Relaxed surfaces of C14F4H3 (P-6)

Miller indices refer to the conventional cell with roughly a = 6.5 Å, c = 5.5 Å. A slab's termination, or an adsorbate's site, needn't be the most stable one. Unless it was free, the lattice is the bulk crystal's, which may come from another functional.

A (0001) slab (28 C, 8 F and 6 H atoms), relaxed in r2SCAN with the first 21 atoms held:
42
Lattice="6.482 0 0 -3.241 5.6136 0 0 0 21.6512" pbc="T T F"
F 0 0 9.387
H 0.691 1.276 9.387
F 1.155 2.129 9.387
F -1.975 3.549 9.387
H -2.481 4.377 9.387
F 0.82 5.549 9.387
H 1.79 5.573 9.387
C 0 0 12.264
C 2.777 0.534 12.264
C 4.168 0.802 12.264
C 0.463 1.337 12.264
C 1.852 1.603 12.264
C 4.63 2.138 12.264
C -0.463 2.406 12.264
C 2.315 2.941 12.264
C 3.703 3.208 12.264
C 0 3.742 12.264
C 1.389 4.009 12.264
C -2.315 4.544 12.264
C -0.926 4.812 12.264
C 1.852 5.346 12.264
C 0 0 6.517
C 2.778 0.535 6.537
C 4.167 0.802 6.533
C 0.463 1.337 6.525
C 1.852 1.604 6.533
C 4.63 2.138 6.537
C -0.463 2.406 6.54
C 2.315 2.941 6.537
C 3.704 3.208 6.533
C 0 3.742 6.549
C 1.389 4.01 6.54
C -2.315 4.544 6.525
C -0.926 4.812 6.54
C 1.852 5.346 6.525
F 1.133 2.057 14.758
F -2.026 3.604 14.758
F 0.893 5.566 14.758
H 0.685 1.24 15.067
H -2.51 4.4 15.067
H 1.825 5.587 15.067
F 0 0 15.188
